Relaxed structures: amorphous Co74Ge13Sc13

A learned potential made each cell by melting and quenching, and DFT then relaxed it at 0 K.

A cell of the glass, with its volume free (Co73Ge13Sc13), relaxed in r2SCAN:
99
Lattice="10.8125 0 0 0 10.8125 0 0 0 10.8125" pbc="T T T"
Co 8.603 7.563 0.109
Co 3.219 0.734 0.164
Co 5.489 2.83 0.222
Co 10.291 6.028 0.246
Co 1.198 10.152 0.395
Sc 5.61 10.393 0.395
Co 6.224 7.286 0.536
Sc 7.844 4.804 0.631
Ge 1.595 5.439 0.921
Co 3.841 6.95 0.943
Co 3.331 9.261 0.947
Sc 7.654 1.696 1.434
Sc 10.51 3.369 1.539
Co 1.409 7.831 1.515
Co 3.87 4.74 1.697
Ge 7.729 8.922 1.803
Co 1.896 1.451 1.908
Ge 10.387 0.638 1.964
Ge 4.218 2.143 2.111
Co 10.184 9.072 2.081
Co 5.914 4.039 2.286
Co 5.372 8.477 2.315
Co 7.049 6.265 2.502
Sc 9.897 6.395 2.734
Co 1.598 10.131 2.781
Co 4.047 10.613 2.917
Co 1.997 3.697 2.982
Co 2.442 6.121 3.05
Co 3.176 8.301 3.061
Co 8.091 3.908 3.181
Co 4.76 6.44 3.446
Co 6.435 10.395 3.489
Co 8.728 10.231 3.581
Co 9.005 1.839 3.732
Co 0.69 1.802 3.905
Ge 0.873 8.109 4.014
Co 3.002 1.646 4.237
Sc 6.031 2.177 4.279
Ge 10.288 3.935 4.299
Co 3.954 4.216 4.283
Co 6.341 5.011 4.461
Sc 7.275 7.757 4.549
Co 4.789 8.733 4.632
Co 0.044 10.568 4.663
Co 1.347 5.257 4.787
Co 8.593 5.497 4.861
Co 2.626 9.881 4.927
Co 4.659 0.183 5.259
Co 2.908 7.234 5.263
Co 10.124 6.985 5.492
Co 8.155 0.711 5.589
Co 1.62 3.189 5.782
Co 7.888 3.23 5.796
Ge 9.223 9.189 5.803
Co 10.151 1.978 5.879
Co 5.082 6.588 5.876
Co 6.518 9.868 5.951
Co 1.518 0.907 6.26
Co 3.819 2.428 6.331
Co 5.575 4.021 6.371
Co 3.388 5.024 6.419
Ge 1.113 6.294 6.846
Ge 7.385 5.767 6.872
Co 4.237 8.798 6.874
Sc 1.32 8.974 6.919
Co 6.043 1.47 7.012
Sc 9.977 4.378 7.135
Co 3.523 0.183 7.243
Co 10.167 10.81 7.219
Co 6.411 7.995 7.519
Co 8.566 1.75 7.696
Co 7.923 10.236 7.763
Co 3.111 7.095 7.855
Co 1.905 4.221 7.986
Co 0.145 2.161 8.142
Co 5.093 5.832 8.136
Sc 9.221 7.653 8.106
Co 5.606 10.089 8.33
Co 2.46 1.953 8.421
Co 4.22 3.7 8.397
Sc 6.82 3.611 8.702
Ge 1.137 0.005 8.872
Co 0.867 6.311 9.133
Ge 4.765 1.436 9.182
Co 9.045 5.23 9.306
Co 7.055 6.437 9.296
Co 3.344 9.888 9.308
Co 7.173 0.994 9.496
Co 4.793 7.87 9.5
Co 3.149 5.62 9.697
Co 7.207 8.954 9.664
Co 0.448 4.037 9.764
Ge 9.139 2.669 9.923
Co 2.365 7.935 10.046
Sc 9.376 10.568 10.098
Ge 10.811 8.265 10.377
Co 0.662 1.663 10.547
Co 5.273 5.231 10.572
Sc 2.835 3.203 10.676

A cell of the glass, with its volume free (Co75Ge13Sc13), relaxed in r2SCAN:
101
Lattice="10.8693 0 0 0 10.8693 0 0 0 10.8693" pbc="T T T"
Co 2.031 4.89 0.059
Ge 0.402 6.739 0.128
Co 5.138 2.329 0.171
Co 3.499 7.347 0.223
Co 10.114 0.421 0.272
Co 8.691 6.632 0.298
Co 10.456 4.525 0.4
Co 8.176 4.171 0.489
Co 6.165 6.713 0.566
Co 3.257 9.682 0.761
Co 5.299 0.091 0.874
Co 0.914 2.543 0.875
Sc 7.555 1.55 0.987
Ge 3.175 1.217 1.131
Co 10.135 8.641 1.106
Co 5.936 4.25 1.151
Co 3.471 3.607 1.864
Co 4.088 5.93 1.914
Co 5.042 8.274 1.94
Sc 0.991 10.766 2.123
Co 1.26 4.972 2.246
Co 9.745 1.866 2.289
Co 7.73 5.654 2.295
Co 8.128 8.063 2.266
Co 9.108 10.44 2.274
Co 10.109 6.559 2.443
Sc 1.946 7.589 2.468
Ge 6.758 10.168 2.474
Co 5.442 2.169 2.678
Ge 9.732 4.214 2.843
Co 7.503 3.352 2.963
Co 5.473 4.746 3.345
Sc 3.954 10.176 3.338
Co 3.004 1.472 3.369
Co 10.585 8.977 3.486
Ge 6.329 7.025 3.626
Sc 1.062 2.663 3.804
Co 2.848 5.087 3.9
Co 7.536 0.987 4.076
Co 4.058 7.192 4.234
Ge 10.115 0.357 4.421
Co 4.057 3.186 4.365
Co 5.93 9.213 4.381
Co 0.346 4.934 4.62
Ge 10.83 7.138 4.757
Sc 8.364 9.015 4.769
Co 1.615 10.681 4.782
Sc 8.257 5.571 4.947
Co 5.282 1.104 4.966
Co 6.433 3.19 5.007
Ge 2.381 8.559 5.124
Sc 9.089 2.748 5.258
Co 4.822 5.203 5.538
Co 3.063 1.247 5.753
Co 2.345 3.462 6.019
Co 4.165 9.873 6.039
Co 0.642 1.418 6.333
Ge 6.572 10.409 6.317
Sc 2.207 6.065 6.352
Sc 5.895 7.469 6.501
Co 4.619 3 6.629
Sc 10.835 9.276 6.587
Co 8.904 0.45 6.653
Ge 0.183 4.009 6.869
Co 10.606 6.395 6.954
Co 6.895 1.84 7.058
Ge 8.533 7.338 7.078
Co 6.735 4.185 7.163
Co 3.488 8.049 7.324
Co 4.718 0.758 7.496
Co 2.3 10.411 7.543
Co 4.62 5.293 7.81
Co 9.29 2.591 7.87
Co 8.039 9.472 7.981
Co 2.501 1.824 8.05
Co 5.587 9.418 8.347
Co 2.701 4.147 8.374
Co 0.08 1.013 8.474
Co 1.193 7.974 8.527
Co 4.977 2.872 8.838
Sc 9.06 4.995 8.763
Co 0.717 5.545 8.911
Co 8.574 0.711 9.119
Co 2.82 6.459 9.073
Co 4.998 7.158 9.176
Co 7.311 7.39 9.2
Co 9.746 7.576 9.154
Co 3.169 9.082 9.325
Ge 10.343 9.803 9.317
Co 6.263 0.637 9.431
Co 7.359 2.784 9.355
Co 0.685 3.206 9.354
Co 3.917 0.464 9.638
Ge 6.46 5.07 9.57
Co 1.611 0.484 10.125
Co 2.901 2.774 10.239
Co 9.611 2.513 10.334
Co 4.255 4.856 10.413
Co 5.259 9.043 10.552
Co 1.224 8.987 10.786
Sc 7.812 9.391 10.758

A cell of the glass, with its volume free (Co73Ge13Sc13), relaxed in r2SCAN:
99
Lattice="10.8057 0 0 0 10.8057 0 0 0 10.8057" pbc="T T T"
Co 3.703 10.629 0.038
Co 8.531 6.81 0.117
Ge 5.861 1.741 0.478
Co 4.359 6.673 0.5
Co 7.722 0.128 0.579
Co 3.498 2.353 0.635
Co 1.201 3.296 0.757
Sc 6.134 8.722 0.921
Co 7.33 3.505 1.102
Co 6.475 5.734 1.086
Co 8.913 8.955 1.058
Co 3.104 4.764 1.227
Ge 0.528 1.189 1.531
Co 9.035 4.981 1.58
Co 10.363 6.999 1.647
Co 3.676 8.871 1.775
Sc 1.05 9.365 1.758
Co 2.428 6.852 2.035
Co 5.189 0.155 2.18
Co 2.892 0.792 2.167
Co 0.813 5.079 2.327
Co 7.902 7.093 2.371
Co 9.578 10.774 2.39
Co 10.201 3.228 2.554
Sc 5.069 3.452 2.581
Sc 7.883 1.777 2.883
Ge 2.313 3.159 3.04
Co 7.291 9.669 3.041
Sc 4.971 6.585 3.234
Co 7.365 4.977 3.342
Co 9.435 8.517 3.328
Ge 0.743 7.206 3.727
Co 5.077 9.159 3.802
Co 9.527 5.868 3.861
Co 2.725 5.331 4.032
Ge 2.692 10.069 4.003
Sc 0.387 1.388 4.344
Co 3.293 1.467 4.437
Co 7.212 7.375 4.525
Co 0.382 9.511 4.528
Co 0.605 4.295 4.582
Co 2.892 7.793 4.683
Sc 5.721 0.809 4.808
Co 9.204 3.57 4.765
Ge 8.746 10.533 4.75
Ge 6.765 3.322 4.945
Co 4.343 3.608 5.182
Co 5.703 5.435 5.713
Co 6.614 9.35 5.658
Co 8.043 5.435 5.776
Sc 9.502 7.905 5.822
Co 2.217 3.261 5.881
Co 4.94 7.685 5.857
Co 1.103 6.531 5.972
Co 4.084 9.931 6.039
Co 3.365 5.845 6.204
Co 1.819 0.444 6.294
Co 10.192 4.987 6.422
Co 10.243 10.716 6.511
Co 3.958 1.563 6.69
Sc 8.355 1.806 6.727
Co 0.053 2.691 6.684
Ge 1.183 8.984 6.719
Co 7.034 7.289 6.994
Co 5.796 2.869 7.198
Co 8.045 9.649 7.354
Co 6.045 0.464 7.496
Co 3.22 8.041 7.482
Co 3.777 3.983 7.631
Co 1.322 4.784 7.708
Ge 6.991 4.788 7.861
Co 4.955 6.384 7.936
Co 2.159 2.068 8.013
Co 5.679 8.921 8.002
Co 0.992 7.264 8.347
Co 9.312 3.837 8.354
Sc 9.188 6.595 8.397
Co 10.157 9.306 8.374
Ge 3.679 10.49 8.358
Ge 10.706 0.959 8.517
Co 8.327 0.373 9.025
Co 4.362 1.882 9.178
Co 7.059 2.376 9.193
Co 0.455 3.156 9.183
Ge 2.953 6.058 9.177
Co 1.556 9.603 9.435
Ge 6.449 6.916 9.648
Co 8.014 8.879 9.607
Co 2.642 3.687 9.708
Co 4.128 8.482 9.806
Co 5.951 10.628 9.775
Sc 5.189 4.292 10.03
Co 8.023 4.691 10.058
Co 1.742 1.132 10.259
Co 10.531 8.13 10.319
Sc 0.419 5.432 10.437
Co 10.148 10.496 10.575
Co 2.03 7.716 10.749
Sc 9.39 2.366 10.773

A cell of the glass, with its volume free (Co75Ge13Sc13), relaxed in r2SCAN:
101
Lattice="10.8811 0 0 0 10.8811 0 0 0 10.8811" pbc="T T T"
Co 7.246 1.398 0.082
Co 6.687 9.98 0.153
Co 1.296 6.961 0.268
Co 8.201 7.843 0.255
Co 4.403 4.007 0.493
Co 5.376 8.005 0.612
Ge 9.047 10.272 0.573
Co 9.816 1.702 0.799
Sc 9.847 5.679 1.031
Co 3.759 6.324 0.958
Co 10.422 8.3 1.045
Sc 1.752 4.434 1.308
Ge 8.249 3.272 1.374
Sc 6.67 5.677 1.382
Sc 2.838 8.829 1.436
Co 5.864 2.618 1.784
Co 5.218 10.69 1.911
Sc 0.526 0.091 2.04
Sc 3.495 1.95 2.275
Sc 7.07 8.709 2.529
Sc 7.91 0.806 2.609
Co 4.281 4.768 2.703
Co 4.649 7.366 2.915
Co 2.434 6.322 2.97
Ge 0.48 7.641 3.01
Co 9.596 9.466 2.996
Co 8.966 7.12 3.172
Sc 10.473 2.657 3.552
Co 7.075 3.295 3.604
Ge 8.738 4.886 3.569
Ge 3.108 10.525 3.58
Co 0.182 5.24 3.738
Co 5.703 1.1 3.976
Ge 2.303 3.762 3.991
Co 5.308 9.6 4.171
Sc 6.243 5.971 4.347
Co 3.062 8.21 4.408
Co 4.911 3.468 4.504
Co 1.449 1.076 4.59
Co 9.968 0.117 4.682
Co 1.037 9.499 4.653
Co 7.655 10.256 4.936
Co 3.501 5.825 5.033
Co 9.857 8.448 5.101
Ge 8.078 1.87 5.161
Co 1.176 6.856 5.2
Co 7.535 8.03 5.163
Co 3.763 1.433 5.305
Co 9.101 6.247 5.559
Co 9.789 4.012 5.823
Co 5.145 7.921 5.804
Co 7.4 4.342 5.867
Co 1.187 4.44 5.94
Co 3.274 10.028 5.994
Co 5.61 10.847 6.198
Co 3.436 3.469 6.427
Co 10.147 1.597 6.451
Co 5.868 2.456 6.484
Co 5.174 4.957 6.54
Ge 1.533 2.123 6.655
Co 2.956 7.705 6.714
Co 0.593 8.365 6.89
Co 0.971 10.719 6.88
Ge 9.569 10.011 7.048
Co 7.681 0.593 7.136
Co 7.018 6.569 7.065
Co 0.132 6.023 7.247
Co 6.982 9.105 7.152
Co 9.055 7.682 7.428
Co 8.332 2.912 7.459
Ge 2.701 5.548 7.475
Co 4.746 9.193 7.825
Co 8.974 5.262 7.893
Co 10.616 3.468 7.971
Co 4.821 6.705 7.966
Sc 3.829 1.137 8.121
Co 6.7 4.471 8.241
Ge 2.498 9.48 8.338
Co 2.024 3.528 8.485
Co 6.476 2.089 8.76
Co 4.528 3.759 8.794
Co 1.509 7.235 8.84
Co 1.125 1.136 8.855
Co 6.317 10.69 8.869
Co 8.412 9.246 9.119
Sc 9.232 1.125 9.155
Co 6.285 8.113 9.326
Co 9.961 7.156 9.513
Co 0.353 5.218 9.582
Co 7.662 6.174 9.616
Co 8.783 3.869 9.842
Co 3.624 7.706 9.81
Sc 0.274 9.513 9.786
Co 2.826 5.316 9.887
Co 5.32 5.801 10.02
Co 4.467 9.903 10.228
Ge 0.348 2.906 10.342
Co 2.83 2.671 10.413
Co 6.493 3.685 10.463
Co 4.922 1.467 10.64
Ge 2.536 0.367 10.818
